Relaxed structures from a DFT study of Ni on Ge's site at the 90° Shockley partial in Ge (Fd-3m)

They can include metastable forms and reference structures, such as a clean host or a free molecule. Learned potentials proposed many of the starting structures, and made any amorphous part.

The defect in the dipole's cell (Ge575Ni, charge -1, net moment 1 μB), relaxed in r2SCAN:
576
Lattice="19.6782 -19.7375 0.0104 21.9969 19.7375 -0.0297 0 0 16.0607" pbc="T T T"
Ge 20.502 -16.856 0.021
Ge 22.784 -16.018 0.016
Ge 15.729 -13.577 0.014
Ge 22.695 -13.559 0.01
Ge 18.047 -12.742 0.016
Ge 24.974 -12.69 0.006
Ge 11.009 -10.308 0.017
Ge 18.019 -10.273 0.01
Ge 24.95 -10.247 0
Ge 20.341 -9.451 0.007
Ge 20.376 -6.987 0.006
Ge 15.731 -6.16 0.002
Ge 22.701 -6.162 0
Ge 29.585 -6.172 0.004
Ge 8.611 -6.148 0.011
Ge 36.282 -3.751 0.012
Ge 8.527 -3.67 0
Ge 15.835 -3.689 0.001
Ge 22.812 -3.699 -0.001
Ge 29.654 -3.722 -0.005
Ge 3.824 -2.879 0.025
Ge 18.209 -2.877 -0.001
Ge 18.529 -0.424 0.006
Ge 38.262 -0.436 -0.002
Ge 35.914 0.348 -0.018
Ge 1.124 0.414 0.041
Ge 35.506 2.805 0.005
Ge 7.673 2.919 -0.004
Ge 21.158 2.871 -0.002
Ge 14.359 3.023 0.014
Ge 30.652 3.542 0.029
Ge 23.508 3.698 -0.004
Ge 37.811 3.692 -0.004
Ge 16.662 3.771 0
Ge 30.663 6.055 0.015
Ge 16.719 6.209 0.004
Ge 23.613 6.16 -0.004
Ge 33.002 6.921 -0.007
Ge 19.026 7.012 -0.003
Ge 25.957 6.966 -0.001
Ge 25.984 9.437 -0.003
Ge 19.043 9.46 0.002
Ge 14.451 10.276 0.021
Ge 21.348 10.284 -0.006
Ge 28.318 10.25 0.009
Ge 21.309 12.742 -0.004
Ge 28.29 12.731 -0.003
Ge 16.699 13.544 0.002
Ge 23.615 13.563 -0.007
Ge 23.517 16.024 -0.006
Ge 18.871 16.841 0.002
Ge 31.868 -2.686 0.104
Ge 3.491 -0.414 0.087
Ge 7.95 0.45 0.074
Ge 14.415 12.712 0.056
Ge 13.926 0.645 0.273
Ni 32.622 -0.544 0.664
Ge 11.606 0.651 1.304
Ge 11.043 3.005 1.84
Ge 12.197 -6.086 1.944
Ge 12.233 -3.579 1.875
Ge 28.965 -0.498 1.94
Ge 34.628 -0.531 1.904
Ge 24.363 0.399 1.927
Ge 8.716 7.075 1.935
Ge 17.039 -16.856 2.026
Ge 19.333 -16.017 2.028
Ge 19.233 -13.559 2.02
Ge 26.125 -13.523 1.998
Ge 14.509 -12.796 2.022
Ge 21.535 -12.732 2.015
Ge 14.504 -10.3 2.012
Ge 21.503 -10.274 2.01
Ge 28.378 -10.239 1.977
Ge 16.842 -9.463 2.02
Ge 30.69 -9.478 1.997
Ge 9.84 -9.445 2.025
Ge 23.806 -9.438 2.009
Ge 30.685 -7.056 1.998
Ge 16.877 -6.982 2.021
Ge 23.837 -6.987 2.006
Ge 9.844 -6.933 2.013
Ge 19.222 -6.168 2.015
Ge 26.148 -6.171 1.996
Ge 5.031 -3.691 2.038
Ge 19.331 -3.7 2.017
Ge 26.244 -3.721 1.996
Ge 21.682 -2.874 2.003
Ge 28.56 -2.933 2.015
Ge 35.169 -2.931 2.037
Ge 7.353 -2.828 2.045
Ge 14.679 -2.816 1.986
Ge 21.984 -0.419 1.985
Ge 17.495 0.426 2.034
Ge 39.355 0.417 1.997
Ge 4.264 2.887 2.017
Ge 17.721 2.884 2.011
Ge 24.671 2.854 1.988
Ge 34.196 3.53 2.006
Ge 27.069 3.629 1.981
Ge 20.044 3.707 2.006
Ge 6.508 3.771 1.981
Ge 13.272 3.903 1.995
Ge 34.169 6.048 1.999
Ge 27.135 6.113 1.992
Ge 20.146 6.165 2.004
Ge 13.298 6.309 2.007
Ge 29.5 6.9 2.032
Ge 15.606 7.046 2.011
Ge 22.468 6.994 2.001
Ge 29.511 9.41 2.013
Ge 15.605 9.476 2.021
Ge 22.498 9.456 2.003
Ge 17.899 10.292 2.007
Ge 24.821 10.276 2.002
Ge 17.854 12.736 2.008
Ge 24.792 12.744 2.003
Ge 20.144 13.56 2.005
Ge 27.114 13.576 2.004
Ge 20.04 16.011 2
Ge 22.322 16.848 1.998
Ge 22.007 19.311 2.008
Ge 32.946 -6.191 2.071
Ge 32.886 -3.738 2.085
Ge 15.18 -0.383 2.083
Ge 4.668 0.434 2.093
Ge 31.789 2.655 2.064
Ge 7.083 -0.356 2.199
Ge 31.358 0.158 2.418
Ge 11.742 -0.356 3.608
Ge 11.13 -2.765 3.91
Ge 27.744 0.351 3.895
Ge 35.811 0.37 3.883
Ge 9.887 3.858 3.861
Ge 9.873 6.283 3.919
Ge 20.51 -16.851 4.035
Ge 22.789 -16.01 4.034
Ge 15.734 -13.579 4.026
Ge 22.69 -13.559 4.024
Ge 18.052 -12.746 4.027
Ge 24.977 -12.727 4.016
Ge 11.006 -10.312 4.029
Ge 18.025 -10.28 4.022
Ge 24.94 -10.282 4.013
Ge 20.346 -9.457 4.019
Ge 27.232 -9.462 3.995
Ge 13.334 -9.434 4.01
Ge 20.38 -6.995 4.016
Ge 27.237 -7.035 4.005
Ge 13.35 -6.927 3.986
Ge 29.546 -6.299 4.008
Ge 22.701 -6.164 4.012
Ge 8.682 -6.06 4.031
Ge 15.713 -6.131 4.026
Ge 29.572 -3.895 4.019
Ge 36.309 -3.756 4.034
Ge 22.809 -3.706 4.006
Ge 15.789 -3.648 4.033
Ge 8.669 -3.537 4.025
Ge 3.796 -2.889 4.035
Ge 18.185 -2.861 4.026
Ge 25.134 -2.886 3.996
Ge 3.472 -0.423 4.041
Ge 25.404 -0.434 3.958
Ge 38.202 -0.432 3.971
Ge 1.142 0.422 4.019
Ge 20.881 0.416 4.024
Ge 28.189 2.787 4.019
Ge 35.504 2.833 4.001
Ge 14.295 2.912 3.978
Ge 21.17 2.872 4.009
Ge 7.622 3.018 4.015
Ge 16.607 3.717 4.014
Ge 23.521 3.695 3.994
Ge 37.819 3.693 4
Ge 16.697 6.172 4.015
Ge 23.624 6.163 4.001
Ge 33.001 6.914 4.011
Ge 19.008 6.989 4.009
Ge 25.972 6.971 3.995
Ge 12.16 7.081 4.011
Ge 19.032 9.441 4.008
Ge 12.151 9.501 4.015
Ge 26.003 9.452 4.002
Ge 14.455 10.28 4.025
Ge 21.337 10.272 4.011
Ge 28.343 10.285 4.009
Ge 14.427 12.711 4.043
Ge 21.3 12.729 4.01
Ge 28.337 12.785 4.005
Ge 16.709 13.54 4.024
Ge 23.604 13.553 4.007
Ge 23.498 16.011 4.004
Ge 18.885 16.849 4.006
Ge 18.506 -0.407 4.081
Ge 14.037 0.448 4.061
Ge 30.644 3.499 4.1
Ge 30.66 6.03 4.057
Ge 31.799 -2.992 4.183
Ge 8.05 0.629 4.302
Ge 31.246 -0.65 4.783
Ge 10.36 0.642 5.343
Ge 28.923 -0.645 5.768
Ge 10.923 2.984 5.869
Ge 17.022 -16.863 6.044
Ge 19.323 -16.028 6.044
Ge 19.226 -13.567 6.038
Ge 26.123 -13.51 6.038
Ge 14.554 -12.743 6.032
Ge 21.529 -12.741 6.034
Ge 14.527 -10.265 6.017
Ge 21.493 -10.284 6.03
Ge 28.385 -10.255 5.997
Ge 9.837 -9.451 6.037
Ge 23.796 -9.456 6.02
Ge 30.685 -9.456 6.033
Ge 16.86 -9.447 6.027
Ge 16.892 -6.977 6.022
Ge 23.817 -7.009 6.021
Ge 30.681 -7.035 6.039
Ge 9.842 -6.943 6.035
Ge 19.234 -6.165 6.022
Ge 26.122 -6.204 6.012
Ge 12.19 -6.094 6.01
Ge 26.183 -3.768 6.014
Ge 5.013 -3.713 6.031
Ge 19.345 -3.703 6.019
Ge 12.219 -3.589 5.985
Ge 28.484 -3.024 6.001
Ge 21.694 -2.872 6.014
Ge 35.175 -2.916 6.038
Ge 7.315 -2.825 6.021
Ge 22.003 -0.421 6.018
Ge 34.923 -0.445 5.986
Ge 24.347 0.416 5.986
Ge 39.367 0.412 5.972
Ge 4.269 2.899 6.031
Ge 17.706 2.879 6.024
Ge 24.646 2.87 6.01
Ge 13.233 3.748 5.995
Ge 20.04 3.7 6.013
Ge 27.023 3.669 6.002
Ge 34.318 3.664 6.034
Ge 6.519 3.793 6.044
Ge 27.117 6.141 6.011
Ge 34.231 6.138 6.019
Ge 13.267 6.194 6.002
Ge 20.143 6.162 6.015
Ge 29.476 6.934 6.032
Ge 8.732 7.049 5.955
Ge 15.571 7.005 6.019
Ge 22.469 6.983 6.011
Ge 15.586 9.448 6.03
Ge 22.497 9.446 6.014
Ge 29.502 9.431 6.019
Ge 17.892 10.256 6.017
Ge 24.821 10.262 6.011
Ge 17.861 12.698 6.015
Ge 24.786 12.73 6.011
Ge 20.143 13.557 6.017
Ge 27.106 13.557 6.011
Ge 20.049 16.015 6.015
Ge 22.333 16.85 6.015
Ge 22.047 19.319 6.001
Ge 32.98 -6.259 6.082
Ge 32.956 -3.84 6.135
Ge 14.633 -2.814 6.066
Ge 6.803 -0.385 6.13
Ge 4.499 0.43 6.073
Ge 17.324 0.433 6.091
Ge 32 2.783 6.131
Ge 14.897 -0.345 6.2
Ge 32.645 0.382 6.464
Ge 10.228 -0.389 7.622
Ge 27.931 0.341 7.846
Ge 10.85 -2.803 7.917
Ge 9.889 3.842 7.911
Ge 22.786 -16.018 8.049
Ge 15.735 -13.567 8.047
Ge 22.696 -13.559 8.042
Ge 18.053 -12.738 8.047
Ge 24.974 -12.692 8.037
Ge 11.007 -10.301 8.048
Ge 18.021 -10.27 8.041
Ge 24.948 -10.249 8.032
Ge 13.344 -9.457 8.026
Ge 20.343 -9.449 8.037
Ge 27.249 -9.431 8.005
Ge 13.377 -6.967 8.002
Ge 20.374 -6.986 8.036
Ge 27.27 -6.991 8.02
Ge 15.731 -6.159 8.032
Ge 22.698 -6.162 8.03
Ge 29.578 -6.189 8.042
Ge 8.61 -6.148 8.04
Ge 36.321 -3.793 8.021
Ge 8.525 -3.67 8.03
Ge 15.835 -3.688 8.031
Ge 22.804 -3.7 8.029
Ge 29.612 -3.744 8.048
Ge 18.208 -2.876 8.027
Ge 25.135 -2.877 8.018
Ge 18.53 -0.423 8.032
Ge 25.514 -0.432 7.952
Ge 38.348 -0.434 8.01
Ge 20.868 0.418 8.007
Ge 36.043 0.376 7.97
Ge 28.209 2.807 7.979
Ge 35.525 2.816 8.046
Ge 7.673 2.917 8.027
Ge 21.157 2.872 8.024
Ge 14.359 3.023 8.043
Ge 23.506 3.698 8.019
Ge 37.827 3.704 8.035
Ge 16.661 3.774 8.029
Ge 30.651 6.079 8.037
Ge 16.718 6.213 8.03
Ge 23.612 6.16 8.022
Ge 9.865 6.264 7.964
Ge 32.999 6.93 8.023
Ge 12.164 7.04 8.005
Ge 19.027 7.01 8.025
Ge 25.956 6.966 8.022
Ge 25.982 9.437 8.024
Ge 12.158 9.461 8.012
Ge 19.043 9.458 8.029
Ge 28.318 10.248 8.031
Ge 14.458 10.258 8.048
Ge 21.349 10.282 8.023
Ge 21.31 12.739 8.025
Ge 28.289 12.73 8.023
Ge 16.719 13.511 8.019
Ge 23.616 13.561 8.022
Ge 23.518 16.022 8.023
Ge 18.894 16.835 8.025
Ge 20.506 -16.856 8.054
Ge 3.825 -2.881 8.055
Ge 3.499 -0.416 8.121
Ge 1.137 0.415 8.078
Ge 7.947 0.448 8.106
Ge 30.624 3.578 8.056
Ge 14.432 12.688 8.081
Ge 31.925 -2.982 8.175
Ge 13.928 0.644 8.303
Ge 32.501 -0.646 8.724
Ge 11.607 0.65 9.334
Ge 34.795 -0.635 9.797
Ge 12.234 -3.578 9.906
Ge 11.044 3.003 9.871
Ge 26.124 -13.527 10.029
Ge 21.536 -12.732 10.047
Ge 14.5 -10.302 10.043
Ge 21.502 -10.274 10.042
Ge 28.376 -10.248 10.009
Ge 30.689 -9.492 10.028
Ge 23.805 -9.438 10.041
Ge 30.681 -7.074 10.035
Ge 23.833 -6.986 10.037
Ge 9.843 -6.93 10.044
Ge 19.219 -6.169 10.046
Ge 26.143 -6.168 10.028
Ge 12.197 -6.084 9.975
Ge 19.326 -3.701 10.047
Ge 26.236 -3.714 10.027
Ge 21.674 -2.874 10.034
Ge 14.68 -2.814 10.016
Ge 28.799 -0.451 9.973
Ge 21.966 -0.419 10.015
Ge 24.335 0.406 9.961
Ge 39.37 0.416 10.041
Ge 4.264 2.885 10.05
Ge 17.722 2.887 10.041
Ge 24.658 2.859 10.017
Ge 34.169 3.521 10.039
Ge 27.052 3.642 10.011
Ge 20.046 3.708 10.037
Ge 6.508 3.768 10.012
Ge 13.274 3.901 10.025
Ge 34.158 6.044 10.027
Ge 27.128 6.123 10.022
Ge 20.146 6.166 10.035
Ge 13.299 6.307 10.038
Ge 15.608 7.044 10.043
Ge 22.469 6.992 10.032
Ge 8.715 7.068 9.966
Ge 29.506 9.421 10.041
Ge 22.497 9.455 10.035
Ge 17.903 10.284 10.039
Ge 24.822 10.274 10.032
Ge 17.861 12.727 10.042
Ge 24.791 12.742 10.034
Ge 20.149 13.556 10.036
Ge 27.114 13.572 10.034
Ge 20.046 16.007 10.035
Ge 22.326 16.845 10.031
Ge 22.017 19.308 10.045
Ge 17.044 -16.858 10.063
Ge 19.337 -16.017 10.062
Ge 19.233 -13.559 10.052
Ge 14.502 -12.8 10.053
Ge 16.839 -9.465 10.051
Ge 9.838 -9.441 10.057
Ge 16.874 -6.984 10.052
Ge 32.969 -6.281 10.125
Ge 5.029 -3.694 10.069
Ge 35.219 -3.027 10.051
Ge 28.548 -2.913 10.063
Ge 7.352 -2.83 10.077
Ge 15.184 -0.382 10.113
Ge 4.666 0.432 10.13
Ge 17.5 0.428 10.064
Ge 31.704 2.76 10.133
Ge 29.491 6.917 10.06
Ge 15.608 9.473 10.057
Ge 32.951 -3.863 10.182
Ge 7.082 -0.357 10.232
Ge 31.089 0.353 10.415
Ge 11.744 -0.356 11.639
Ge 11.13 -2.765 11.941
Ge 35.75 0.337 11.907
Ge 9.888 3.856 11.892
Ge 24.976 -12.728 12.047
Ge 24.938 -10.284 12.043
Ge 20.341 -9.461 12.049
Ge 27.23 -9.464 12.024
Ge 13.332 -9.434 12.041
Ge 20.376 -6.998 12.047
Ge 27.233 -7.037 12.033
Ge 13.35 -6.927 12.017
Ge 29.541 -6.303 12.037
Ge 22.695 -6.166 12.043
Ge 29.57 -3.898 12.047
Ge 22.8 -3.708 12.036
Ge 25.121 -2.884 12.028
Ge 25.352 -0.426 12.004
Ge 38.166 -0.439 11.986
Ge 27.664 0.378 11.956
Ge 35.478 2.809 12.024
Ge 14.296 2.912 12.01
Ge 21.17 2.872 12.042
Ge 7.622 3.016 12.046
Ge 16.608 3.717 12.046
Ge 23.521 3.695 12.032
Ge 37.8 3.676 12.027
Ge 16.698 6.172 12.049
Ge 23.624 6.163 12.035
Ge 9.873 6.28 11.95
Ge 32.994 6.914 12.045
Ge 19.008 6.99 12.043
Ge 25.972 6.972 12.032
Ge 12.161 7.076 12.042
Ge 19.031 9.444 12.047
Ge 12.152 9.495 12.048
Ge 26.002 9.453 12.036
Ge 21.338 10.272 12.044
Ge 28.342 10.285 12.044
Ge 21.298 12.73 12.047
Ge 28.337 12.784 12.038
Ge 23.603 13.552 12.041
Ge 23.495 16.01 12.04
Ge 18.89 16.848 12.041
Ge 20.51 -16.854 12.069
Ge 22.788 -16.012 12.066
Ge 15.723 -13.592 12.056
Ge 22.689 -13.561 12.055
Ge 18.043 -12.755 12.057
Ge 11.005 -10.312 12.059
Ge 18.019 -10.287 12.053
Ge 8.681 -6.06 12.063
Ge 15.712 -6.131 12.057
Ge 36.323 -3.773 12.089
Ge 15.789 -3.648 12.064
Ge 8.668 -3.537 12.056
Ge 3.794 -2.891 12.068
Ge 18.184 -2.861 12.057
Ge 3.466 -0.426 12.079
Ge 18.507 -0.407 12.115
Ge 1.134 0.419 12.063
Ge 14.039 0.448 12.092
Ge 20.882 0.416 12.064
Ge 28.164 2.81 12.054
Ge 30.641 6.07 12.101
Ge 14.461 10.262 12.074
Ge 14.438 12.688 12.113
Ge 16.714 13.527 12.06
Ge 31.801 -3.006 12.194
Ge 30.605 3.567 12.172
Ge 8.052 0.627 12.334
Ge 31.256 -0.643 12.691
Ge 10.362 0.641 13.374
Ge 28.936 -0.648 13.748
Ge 10.924 2.984 13.901
Ge 14.521 -10.277 14.046
Ge 28.385 -10.254 14.027
Ge 26.12 -6.202 14.04
Ge 12.191 -6.094 14.041
Ge 26.182 -3.766 14.037
Ge 12.22 -3.589 14.016
Ge 28.482 -3.022 14.027
Ge 21.693 -2.874 14.049
Ge 34.83 -0.47 14.013
Ge 24.344 0.415 14.049
Ge 39.307 0.4 14.015
Ge 13.234 3.748 14.027
Ge 20.041 3.7 14.047
Ge 34.215 6.109 14.047
Ge 13.267 6.194 14.035
Ge 20.143 6.162 14.049
Ge 22.47 6.983 14.045
Ge 8.732 7.05 13.984
Ge 22.497 9.446 14.048
Ge 24.821 10.262 14.045
Ge 24.786 12.73 14.044
Ge 27.106 13.556 14.044
Ge 22.009 19.317 14.036
Ge 17.01 -16.87 14.071
Ge 19.314 -16.034 14.072
Ge 19.22 -13.573 14.068
Ge 26.123 -13.509 14.069
Ge 14.539 -12.76 14.061
Ge 21.524 -12.745 14.064
Ge 21.49 -10.287 14.06
Ge 9.838 -9.452 14.069
Ge 16.854 -9.454 14.057
Ge 23.794 -9.458 14.05
Ge 30.685 -9.455 14.061
Ge 16.889 -6.982 14.053
Ge 23.816 -7.01 14.05
Ge 30.68 -7.034 14.068
Ge 9.843 -6.944 14.066
Ge 19.231 -6.168 14.053
Ge 32.965 -6.225 14.124
Ge 5.013 -3.714 14.063
Ge 19.344 -3.705 14.051
Ge 35.144 -2.922 14.063
Ge 7.315 -2.825 14.053
Ge 14.633 -2.814 14.097
Ge 22.002 -0.422 14.064
Ge 4.5 0.43 14.104
Ge 17.325 0.432 14.124
Ge 31.959 2.711 14.143
Ge 4.27 2.899 14.062
Ge 17.708 2.878 14.057
Ge 24.647 2.869 14.05
Ge 34.277 3.624 14.061
Ge 27.023 3.67 14.054
Ge 6.52 3.793 14.074
Ge 27.117 6.142 14.052
Ge 29.474 6.943 14.085
Ge 15.573 7 14.057
Ge 15.588 9.442 14.076
Ge 29.5 9.436 14.061
Ge 17.889 10.263 14.057
Ge 17.853 12.709 14.065
Ge 20.138 13.561 14.052
Ge 20.041 16.019 14.057
Ge 22.326 16.851 14.051
Ge 32.902 -3.794 14.21
Ge 6.803 -0.385 14.162
Ge 14.897 -0.345 14.232
Ge 32.522 0.262 14.534
Ge 10.229 -0.389 15.652
Ge 10.85 -2.804 15.948
Ge 28.017 0.313 15.886
Ge 9.889 3.845 15.941
Ge 27.251 -9.423 16.033
Ge 13.377 -6.97 16.032
Ge 27.278 -6.981 16.045
Ge 25.146 -2.878 16.048
Ge 25.567 -0.437 15.99
Ge 20.866 0.417 16.047
Ge 28.234 2.788 16.016
Ge 9.865 6.268 15.994
Ge 12.163 7.045 16.036
Ge 12.156 9.467 16.043
Ge 13.344 -9.46 16.056
